Relaxed surfaces of AlFe5B4 (Pmmm)

Miller indices refer to the conventional cell with roughly a = 2.9 Å, b = 10.6 Å, c = 2.9 Å. A slab's termination, or an adsorbate's site, needn't be the most stable one. Unless it was free, the lattice is the bulk crystal's, which may come from another functional.

A (010) slab (1 Al, 4 B and 5 Fe atoms, net moment 9 μB), relaxed in RPBE with the first 3 atoms held:
10
Lattice="2.8703 0 0 0 2.9377 0 0 0 23.4554" pbc="T T F"
B 0 1.469 10.345
Fe 1.435 0 11.015
Fe 0 1.469 12.544
Al 0 0 7.032
Fe 1.435 1.469 8.71
B 0 0 9.358
Fe 1.435 0 14.067
B 0 1.469 14.751
B 0 0 15.838
Fe 1.435 1.469 16.238

A (010) slab with O added as an adsorbate (4 Al, 16 B, 20 Fe and 1 O atoms, net moment 35.3 μB), relaxed in RPBE with the first 24 atoms held:
41
Lattice="0 5.8755 0 -5.7405 -2.9377 0 0 0 23.4554" pbc="T T F"
Fe -4.305 -1.469 5.967
Fe -4.305 1.469 5.967
Fe -1.435 1.469 5.967
Fe -1.435 4.407 5.967
B -2.87 0 6.367
B 0 0 6.367
B -2.87 2.938 6.367
B 0 2.938 6.367
B -2.87 -1.469 7.455
B -2.87 1.469 7.455
B 0 1.469 7.455
B 0 4.407 7.455
Fe -4.305 0 8.138
Fe -1.435 0 8.138
Fe -4.305 2.938 8.138
Fe -1.435 2.938 8.138
Fe -2.87 -1.469 9.661
Fe -2.87 1.469 9.661
Fe 0 1.469 9.661
Fe 0 4.407 9.661
Fe -4.305 0 11.19
Fe -1.435 0 11.19
Fe -4.305 2.938 11.19
Fe -1.435 2.938 11.19
B -5.723 -1.473 11.858
B -2.888 -1.465 11.858
B -5.723 1.473 11.858
B -2.888 1.465 11.858
B -5.724 0 12.83
B -2.887 2.938 12.83
B -2.869 0 12.854
B -0.002 0 12.854
Fe -1.435 1.483 13.429
Fe -1.435 4.392 13.429
Fe -4.305 -1.469 13.59
Fe -4.305 1.469 13.59
Al -2.824 2.938 15.105
Al -0.046 2.938 15.105
Al -2.803 0 15.201
Al -0.067 0 15.201
O -1.435 0 16.34
